Relaxed structures: amorphous Hf39Zr39Al22 oxide

A learned potential made each cell by melting and quenching, and DFT then relaxed it at 0 K.

A cell of the glass, with its volume free (Al8Hf14O68Zr14), relaxed in r2SCAN+rVV10:
104
Lattice="11.0122 0 0 0 11.0122 0 0 0 11.0122" pbc="T T T"
O 9.873 0.177 0.021
Hf 7.485 0.307 0.183
Zr 5.13 3.162 0.396
O 8.689 5.519 0.372
O 2.64 6.475 0.408
Hf 0.727 3.749 0.473
Zr 8.001 7.398 0.462
O 4.365 8.562 0.59
O 0.88 1.757 0.744
O 8.21 9.4 0.679
Al 9.961 9.572 0.725
O 2.958 3.512 0.768
O 0.195 5.614 1.073
O 7.02 3.167 1.235
O 3.381 0.127 1.335
O 9.836 3.376 1.456
O 5.932 10.363 1.482
O 8.165 1.073 1.918
O 4.87 5.04 1.883
O 6.495 7.337 1.894
Zr 10.264 1.284 1.982
Zr 2.602 1.807 2.042
Al 5.391 8.695 2.014
O 4.816 2.131 2.121
Al 9.621 5.295 2.113
Hf 2.925 5.358 2.092
O 9.189 7.133 2.206
O 10.511 10.135 2.279
O 1.411 3.895 2.641
O 8.051 4.659 2.968
Zr 4.978 0.273 3.136
O 2.617 7.019 3.093
O 0.998 0.962 3.201
Zr 7.61 2.667 3.294
Zr 6.246 5.715 3.335
O 4.91 9.28 3.604
O 9.509 1.926 3.752
Al 0.476 10.203 3.751
O 10.329 5.446 3.878
O 3.451 1.409 3.962
Hf 9.356 7.711 4.095
O 0.251 8.466 4.2
O 6.598 0.775 4.255
O 5.939 3.802 4.303
O 2.18 10.051 4.349
O 3.071 4.537 4.373
O 5.1 6.719 4.591
Zr 1.001 4.548 4.709
O 7.736 6.547 4.667
Hf 2.234 8.021 4.691
O 8.552 9.408 4.706
Hf 1.975 0.944 5.236
O 10.935 0.011 5.32
Al 7.334 10.543 5.33
O 0.747 2.595 5.434
O 8.34 3.249 5.366
Zr 4.382 3.735 5.563
O 1.483 6.393 5.642
Hf 9.748 1.787 5.776
Hf 8.732 5.165 5.752
Al 5.257 8.039 5.757
O 9.742 7.309 6.109
O 6.152 9.571 6.25
O 3.56 8.417 6.277
O 8.501 0.342 6.365
O 3.559 2.078 6.414
O 10.652 4.888 6.397
Zr 9.932 9.571 6.729
Al 0.238 6.804 6.858
O 2.239 0.027 7.024
O 0.849 8.528 7.085
O 5.944 7.236 7.208
O 2.109 4.217 7.28
O 4.904 4.646 7.299
O 9.933 2.569 7.627
O 8.007 5.153 7.564
O 8.493 9.052 7.932
Zr 2.643 9.259 7.942
Hf 0.241 4.077 8.186
O 10.608 10.81 8.177
Hf 2.864 1.574 8.291
Hf 6.595 8.867 8.292
Hf 6.352 5.687 8.462
O 0.058 6.201 8.525
Zr 3.341 4.671 8.775
O 1.125 2.19 8.896
O 4.429 8.841 9.045
Zr 10.253 1.309 9.297
O 3.963 2.908 9.388
O 3.102 10.976 9.398
O 4.46 6.153 9.502
O 2.109 8.03 9.542
O 7.037 7.286 9.641
O 1.529 4.724 9.826
O 6.449 10.193 9.79
O 8.277 1.76 9.933
O 10.248 3.576 9.976
O 6.482 4.228 9.959
Al 3.7 7.535 10.324
Zr 0.738 6.771 10.415
Hf 4.564 10.45 10.704
O 5.595 1.27 10.782
Hf 8.263 3.659 10.767
O 10.339 8.106 10.898

A cell of the glass, with its volume free (Al8Hf14O68Zr14), relaxed in r2SCAN+rVV10:
104
Lattice="10.7691 0 0 0 10.7691 0 0 0 10.7691" pbc="T T T"
O 2.406 4.908 0.075
O 2.222 1.236 0.338
O 1.565 8.026 0.567
O 5.547 1.166 0.801
O 0.096 9.984 0.777
O 8.418 2.864 0.936
O 5.219 4.846 0.878
O 8.914 6.12 0.96
Al 2.091 6.393 0.992
Hf 10.417 7.838 1.242
Hf 2.041 10.065 1.331
O 7.165 8.198 1.537
O 0.614 3.116 1.609
Hf 7.587 1.228 1.661
O 0.485 6.03 1.666
Zr 6.841 6.105 1.821
Zr 9.777 4.433 1.915
O 8.533 10.449 2.263
Al 4.708 1.345 2.39
O 3.149 6.642 2.357
O 3.539 2.635 2.51
O 3.693 10.697 2.521
Zr 4.13 4.817 2.799
Al 1.766 2.698 2.9
O 7.694 4.472 2.899
O 1.256 0.76 3.074
O 5.492 6.323 3.089
O 10.075 8.449 3.069
O 6.265 1.666 3.157
O 1.916 8.894 3.172
O 2.156 4.455 3.384
O 8.791 2.06 3.496
Hf 7.993 8.953 3.473
O 7.985 6.922 3.555
O 6.143 9.436 3.78
O 10.083 5.188 3.88
Al 3.036 7.433 3.956
Zr 10.245 1.007 4.345
Zr 7.108 3.17 4.348
O 5.213 3.954 4.293
Zr 2.723 10.536 4.325
O 0.793 2.712 4.431
Al 0.988 5.256 4.39
Al 0.419 8.338 4.405
O 1.459 6.954 4.726
O 3.749 6.064 4.96
O 3.606 8.778 5.034
O 8.934 10.217 4.977
O 4.561 0.425 5.062
Hf 8.616 6.043 5.179
O 0.824 9.808 5.356
O 9.97 7.576 5.636
Zr 5.524 9.318 5.587
O 8.475 3.985 5.734
O 7.409 8.129 5.888
O 6.601 5.675 6.016
O 2.361 0.932 6.133
O 1.007 4.842 6.113
Zr 4.638 4.859 6.177
O 10.473 1.578 6.307
Hf 1.414 2.858 6.361
O 6.136 2.897 6.375
O 3.457 3.166 6.447
Hf 9.089 9.153 6.713
O 6.31 0.029 6.775
Zr 4.536 1.443 6.805
Zr 1.638 10.06 7.319
Zr 1.555 6.426 7.364
O 5.103 8.116 7.384
Hf 7.429 4.034 7.515
O 8.569 5.994 7.545
Hf 6.741 7.048 7.679
O 9.109 0.134 7.899
O 3.159 5.444 7.883
O 2.46 8.275 7.852
O 10.699 8.976 7.967
Al 10.163 1.663 8.072
O 3.622 10.749 8.148
O 0.692 2.996 8.248
O 5.681 5.071 8.194
O 8.369 2.347 8.344
O 7.745 8.883 8.264
Hf 7.13 0.399 8.532
O 0.866 0.428 8.68
O 5.586 1.695 8.718
O 0.336 6.233 8.822
Hf 4.035 8.649 9.095
O 7.954 4.419 9.492
O 3.397 2.946 9.607
Zr 9.258 5.986 9.594
O 5.755 9.817 9.608
O 7.065 6.9 9.738
Hf 10.122 10.235 9.725
Hf 4.214 4.941 9.808
O 10.134 1.666 9.978
Al 8.953 3.035 10.044
Zr 4.095 0.994 10.07
O 4.09 6.951 10.052
O 9.375 8.247 10.28
Zr 1.343 2.994 10.354
O 10.257 4.263 10.432
Hf 7.316 8.754 10.439
O 8.102 10.741 10.392
O 3.371 9.829 10.612

A cell of the glass, with its volume free (Al8Hf14O68Zr14), relaxed in r2SCAN+rVV10:
104
Lattice="10.6423 0 0 0 10.6423 0 0 0 10.6423" pbc="T T T"
O 1.788 9.319 0.102
Al 1.237 0.328 0.17
Zr 3.872 9.146 0.443
O 9.642 4.975 0.499
O 7.25 4.123 0.573
O 1.555 3.331 0.676
Hf 5.373 1.535 0.757
Zr 10.174 7.121 0.799
Al 6.885 8.003 0.846
Zr 5.406 4.812 0.905
Zr 8.521 0.347 0.964
O 9.237 2.541 1.409
O 9.576 8.943 1.576
O 6.011 6.617 1.7
O 4.858 10.391 1.789
O 1.453 0.898 1.856
O 4.591 3.092 1.98
O 6.937 1.25 2.119
Zr 8.494 4.246 2.242
O 3.483 8.325 2.275
O 0.857 7.229 2.477
O 7.102 8.706 2.525
Hf 1.901 3.036 2.697
O 2.374 4.936 2.83
O 8.627 6.36 2.755
O 6.513 4.423 2.888
O 9.217 0.346 3.007
Al 0.367 0.438 3.202
Al 2.015 8.513 3.226
O 0.018 4.071 3.289
Al 4.705 9.361 3.282
Hf 8.903 8.668 3.477
Hf 6.542 6.425 3.649
Al 4.961 3.59 3.685
O 0.583 9.453 3.786
Hf 7.381 1.057 4.041
O 8.336 3.019 3.991
Zr 0.938 5.826 3.957
O 0.805 1.87 4.113
O 3.411 2.638 4.087
O 3.129 10.073 4.056
O 4.835 5.287 4.272
O 5.672 10.542 4.344
O 5.104 7.889 4.356
O 10.091 7.416 4.748
O 5.892 2.521 4.841
O 2.144 7.6 4.793
O 7.544 7.638 5.028
O 8.097 10.018 4.958
Zr 3.896 0.91 5.112
Hf 10.09 2.987 5.068
O 7.518 5.161 5.364
O 2.226 5.138 5.524
Hf 3.825 6.422 5.542
Al 7.206 3.448 5.68
O 10.237 4.965 5.698
O 10.531 0.062 5.868
Hf 0.62 8.712 5.919
O 8.319 1.889 6.017
Hf 8.86 6.502 6.139
Zr 6.074 8.942 6.145
Al 8.855 10.451 6.541
O 4.646 10.308 6.628
O 2.632 1.2 6.676
O 0.435 2.871 6.837
O 4.399 7.869 6.775
O 9.293 8.682 6.934
O 4.713 5.397 7.087
O 0.6 7.013 7.155
Zr 1.217 4.911 7.29
O 6.833 3.478 7.428
O 7.244 10.307 7.433
Hf 0.715 0.998 7.51
O 1.485 9.571 7.58
O 6.613 7.794 7.821
O 9.401 0.669 8.09
O 5.178 1.694 8.067
O 8.717 6.269 8.105
Zr 3.639 0.241 8.268
Zr 7.462 1.641 8.27
Hf 4.904 3.721 8.28
O 2.865 3.848 8.324
O 2.605 6.324 8.369
Zr 4.791 6.998 8.634
Zr 8.327 8.431 8.837
Hf 1.503 7.964 8.953
O 3.51 8.766 8.992
O 8.776 3.165 9.126
O 0.488 4.445 9.116
O 1.751 1.067 9.259
O 6.055 5.315 9.328
Hf 8.061 5.053 9.554
O 10.205 8.224 9.616
Zr 2.322 4.859 10.117
O 4.133 0.416 10.235
O 7.047 1.318 10.229
O 4.747 3.229 10.235
Hf 10.31 3.011 10.447
O 5.483 8.152 10.375
O 1.286 6.595 10.548
O 8.081 6.985 10.536
O 7.693 9.469 10.494
O 10.204 0.843 10.586
O 3.957 5.91 10.556

A cell of the glass, with its volume free (Al8Hf14O68Zr14), relaxed in r2SCAN+rVV10:
104
Lattice="10.8593 0 0 0 10.8593 0 0 0 10.8593" pbc="T T T"
O 1.337 4.395 0.046
Al 4.95 5.666 0.077
O 0.917 1.037 0.297
O 3.687 0.627 0.393
O 9.474 4.684 0.396
Al 2.798 3.748 0.841
Zr 2.095 6.593 0.765
O 10.765 9.123 0.833
O 6.525 0.748 0.862
O 8.945 0.315 0.963
O 3.575 5.25 1.342
Hf 9.597 7.398 1.442
O 6.142 5.866 1.508
Zr 6.277 9.484 1.544
Hf 10.827 0.061 1.703
O 7.691 3.196 1.657
Al 6.179 4.082 1.734
O 10.223 2.374 1.782
O 0.459 6.375 1.91
O 4.825 2.697 2.024
O 2.893 7.904 1.974
O 7.969 8.396 2.025
O 2.234 2.814 2.214
Hf 3.226 0.894 2.432
Hf 9.52 4.185 2.48
Zr 8.079 1.445 2.564
O 4.678 10.393 2.679
O 8.587 5.911 2.758
O 5.544 8.085 2.899
O 1.562 10.806 3.02
O 7.212 10.413 3.108
O 10.249 8.069 3.275
O 9.728 0.256 3.465
O 6.109 4.316 3.547
Hf 6.565 6.41 3.473
O 0.366 4.713 3.642
Al 1.704 3.596 3.722
Al 0.29 6.571 3.812
Hf 3.648 8.019 3.802
O 6.518 1.803 4.038
Al 4.932 2.933 3.95
O 8.821 2.969 3.952
Zr 8.672 9.151 4.057
O 3.94 1.438 4.293
O 4.617 6.421 4.495
O 1.18 2.226 4.648
O 3.254 3.915 4.594
O 1.806 7.246 4.56
Zr 5.727 10.781 4.592
O 7.747 7.504 4.764
Zr 0.367 0.41 5.004
O 4.195 9.453 5.148
Hf 7.431 3.357 5.38
O 10.294 6.507 5.512
O 10.302 9.417 5.496
O 7.699 10.234 5.548
O 6.826 5.339 5.724
O 5.368 3.194 5.78
O 2.085 0.28 5.993
Zr 4.678 5.114 6.09
Hf 2.753 2.392 6.162
O 9.056 4.236 6.423
O 5.295 0.449 6.522
Zr 8.448 6.302 6.527
Hf 0.963 7.437 6.492
O 10.154 0.907 6.691
O 7.757 2.109 6.894
O 1.101 3.311 6.905
O 2.636 8.389 7.046
Zr 3.545 10.217 7.071
Hf 9.101 9.876 7.174
O 7.923 8.166 7.34
O 3.468 3.996 7.362
Zr 9.974 2.815 7.529
O 4.971 6.53 7.456
Al 6.53 1.073 7.558
O 1.778 6.119 7.733
O 10.559 8.316 7.781
O 3.329 1.31 7.92
O 7.346 10.477 8.173
O 4.718 9.118 8.432
O 8.126 5.978 8.565
Hf 3.524 7.301 8.628
Hf 1.936 4.303 8.696
Zr 6.508 8.279 8.819
O 10.531 4.474 8.867
O 1.811 10.151 8.89
O 0.963 2.389 9.087
O 6.241 1.574 9.223
O 9.621 10.263 9.198
O 9.139 2.144 9.442
Zr 0.288 8.95 9.628
Hf 2.336 1.019 9.683
Al 9.413 5.592 9.679
O 3.375 5.584 9.763
Zr 7.963 0.432 10.042
O 2.009 7.81 10.032
O 5.254 7.202 10.086
O 3.319 2.89 10.231
O 10.001 7.154 10.291
O 7.05 9.307 10.47
Zr 10.588 2.941 10.664
Hf 5.183 2.064 10.82
O 5.671 4.018 10.815

A cell of the glass, with its volume free (Al8Hf14O68Zr14), relaxed in r2SCAN+rVV10:
104
Lattice="10.8577 0 0 0 10.8577 0 0 0 10.8577" pbc="T T T"
O 2.511 4.633 0.138
Al 10.094 6.259 0.088
O 1.318 7.92 0.23
O 10.223 9.973 0.222
O 3.994 7.184 0.345
O 4.917 1.859 0.407
O 3.882 9.663 0.407
Hf 8.518 8.783 0.617
O 5.411 4.965 0.847
O 7.232 10.552 0.87
Zr 0.441 0.765 0.975
O 2.536 1.086 0.953
Hf 9.502 3.396 1.09
O 10.791 5.001 1.13
O 6.593 7.788 1.076
O 7.849 4.881 1.434
O 9.552 7.22 1.519
Hf 2.667 8.493 1.589
O 9.381 1.03 2.024
O 0.392 2.8 2.114
Zr 1.711 4.431 2.095
Hf 5.311 6.559 2.1
O 3.438 3.398 2.198
O 2.34 6.508 2.244
Zr 4.047 1.607 2.475
O 8.902 9.327 2.584
Hf 7.687 0.018 2.84
O 6.095 1.433 2.876
O 1.179 9 2.913
O 8.874 3.24 3.046
O 4.208 8.093 2.979
O 0.981 0.732 3.088
Zr 8.099 5.051 3.359
Zr 10.232 7.881 3.408
O 3.578 10.713 3.505
O 6.791 6.657 3.591
Hf 10.163 1.712 3.812
O 6.391 9.563 3.782
O 4.475 5.633 3.882
O 9.828 5.777 3.869
O 1.793 4.841 4.124
Al 4.603 9.424 4.184
Hf 2.739 6.76 4.285
O 8.17 1.105 4.513
Zr 1.672 10.42 4.584
O 4.378 2.187 4.699
O 6.813 4.098 4.686
Zr 6.401 2.124 4.828
O 0.802 7.089 4.769
Al 0.288 5.295 4.929
O 8.998 8.163 4.925
O 10.673 3.266 5.021
O 2.992 8.772 4.975
O 10.502 10.806 5.041
Al 5.585 5.298 5.17
Hf 7.093 8.188 5.238
O 1.994 1.338 5.904
O 5.208 9.24 5.892
O 6.395 6.504 6.174
O 3.274 6.547 6.322
O 5.849 1.26 6.604
O 1.37 9.725 6.631
Hf 3.779 1.841 6.724
Hf 0.74 2.866 6.724
O 5.126 4.407 6.686
O 0.309 5.095 6.65
Al 10.606 10.449 6.777
O 2.62 3.586 6.909
O 7.538 9.106 7.014
Zr 3.203 8.723 7.066
Al 3.535 5.044 7.185
O 10.337 1.23 7.415
Zr 6.022 10.311 7.648
O 3.76 10.772 7.558
O 8.525 6.617 7.727
O 8.335 3.918 7.802
Zr 6.78 5.328 7.927
O 9.986 9.329 8.001
Hf 9.98 5.274 8.231
Al 8.524 8.312 8.363
O 4.865 8.467 8.351
O 10.811 3.43 8.488
O 2.106 8.002 8.647
O 7.59 0.872 8.694
O 3.718 2.239 8.93
Zr 9.165 2.235 8.862
O 3.713 5.336 8.889
O 6.135 3.922 9.481
O 0.464 6.004 9.553
O 6.508 6.413 9.59
Hf 0.465 9.021 9.557
O 7.404 9.004 9.603
O 5.371 10.673 9.59
O 1.47 10.73 9.788
O 9.558 7.758 9.93
Zr 3.393 0.489 10.031
Hf 2.41 6.413 10.014
O 8.918 5.05 10.156
Zr 5.464 8.48 10.259
Zr 4.274 3.744 10.402
Hf 6.684 1.128 10.503
O 10.441 2.064 10.569
O 8.022 2.564 10.724
Al 7.018 5.03 10.712

A cell of the glass, with its volume free (Al8Hf14O68Zr14), relaxed in r2SCAN+rVV10:
104
Lattice="10.9162 0 0 0 10.9162 0 0 0 10.9162" pbc="T T T"
Zr 9.322 1.624 0.234
O 4.127 4.101 0.233
O 9.408 8.628 0.437
O 9.357 5.687 0.593
O 0.596 3.813 0.734
O 2.93 0.326 0.752
O 0.067 0.655 1.036
Zr 7.33 5.593 1.094
O 6.525 3.724 1.202
Hf 2.467 4.5 1.524
Hf 7.715 9.526 1.491
O 9.111 2.918 1.79
O 0.578 6.225 1.751
O 8.585 0.401 1.954
O 7.497 7.543 1.991
Zr 9.714 7.337 2.167
O 3.438 2.898 2.418
O 1.178 9.231 2.442
Zr 10.416 4.298 2.531
Hf 2.777 10.53 2.516
O 5.987 1.599 2.671
O 3.189 5.916 2.677
O 5.901 5.691 2.786
O 6.156 9.636 2.783
Hf 5.279 3.611 2.874
O 8.837 5.6 3.025
O 9.255 9.134 3.003
Zr 10.552 10.706 3.012
Hf 1.92 7.371 3.106
O 3.626 8.716 3.235
Hf 7.974 1.929 3.328
O 1.324 3.931 3.277
O 1.464 0.856 3.371
Zr 5.817 7.582 3.572
Al 5.666 0.152 3.806
O 10.852 7.191 3.893
O 3.901 0.434 4.003
O 6.946 3.537 4.022
O 9.622 1.073 4.263
Zr 2.509 2.438 4.304
O 9.48 3.57 4.383
O 4.337 3.509 4.745
O 7.048 0.79 4.768
Zr 7.99 4.993 4.89
O 7.351 6.998 4.856
O 4.641 7.208 5.132
O 1.965 7.87 5.072
O 0.241 9.924 5.128
Al 0.23 8.184 5.3
O 5.47 9.751 5.294
O 0.87 2.561 5.43
Hf 3.539 9.205 5.41
Al 10.086 2.235 5.491
O 8.231 9.552 6.219
O 2.663 10.738 6.476
O 6.782 4.22 6.577
O 10.237 7.561 6.635
Al 0.888 10.581 6.643
Hf 6.728 10.82 6.577
O 2.991 2.535 6.706
Hf 4.925 3.491 6.705
O 8.865 5.557 6.691
Zr 8.114 7.71 6.694
O 8.961 2.517 6.842
O 0.636 4.803 6.766
Al 4.575 6.861 6.848
O 5.348 1.466 6.928
O 10.847 1.074 7.099
O 3.442 8.2 7.165
O 4.044 5.285 7.348
Zr 1.237 3.063 7.491
Al 10.576 6.019 7.508
O 6.209 7.178 7.453
O 0.739 9.413 7.937
Hf 8.357 4.004 8.073
O 7.788 0.534 8.235
Zr 3.733 0.923 8.177
Al 9.435 1.17 8.199
O 5.806 9.874 8.242
O 8.293 8.098 8.75
O 4.435 3.232 8.778
O 9.849 5.103 8.901
O 1.909 1.553 8.974
O 0.48 7.031 8.958
Zr 2.35 8.33 8.963
O 1.703 4.33 9.086
O 3.067 10.144 9.219
O 9.542 2.56 9.332
Hf 6.136 8.007 9.306
O 6.974 3.905 9.438
Hf 3.537 5.074 9.43
O 4.134 7.18 9.359
Zr 10.125 8.841 9.448
O 10.042 0.015 9.566
Al 6.602 0.076 9.559
O 5.081 0.99 9.753
Zr 1.437 0.145 10.399
Hf 5.712 2.807 10.435
Hf 0.291 5.418 10.423
O 1.079 9.054 10.483
O 6.472 6.511 10.554
O 6.731 9.542 10.633
O 7.356 1.328 10.702
O 2.274 5.931 10.84
